Relaxed surfaces of CaBe2P2 (P-3m1)

Miller indices refer to the conventional cell with roughly a = 3.8 Å, c = 6.6 Å. A slab's termination, or an adsorbate's site, needn't be the most stable one. Unless it was free, the lattice is the bulk crystal's, which may come from another functional.

A (01-11) slab (10 Be, 5 Ca and 10 P atoms), relaxed in r2SCAN:
25
Lattice="3.7419 0 0 -1.8709 7.3561 0 0 0 28.3381" pbc="T T F"
Be 1.871 4.131 8.032
P 0 5.165 8.184
Ca 1.871 7.302 8.3
P 1.871 2.105 8.47
Be 0 3.102 9.239
Be 0 5.582 10.432
P 1.871 6.616 11.097
Ca 1.871 1.42 11.258
P 0 3.587 11.421
Be 1.871 4.617 12.109
Be 1.871 7.02 13.322
P 1.871 0.687 14.021
Ca 0 2.855 14.169
P 1.871 5.023 14.317
Be 0 6.047 15.016
Be 1.871 1.094 16.229
P 0 2.124 16.917
Ca 1.871 4.29 17.08
P 0 6.451 17.241
Be 0 0.128 17.906
Be 0 2.609 19.099
P 1.871 3.605 19.868
Ca 0 5.764 20.038
P 0 0.545 20.154
Be 1.871 1.579 20.306
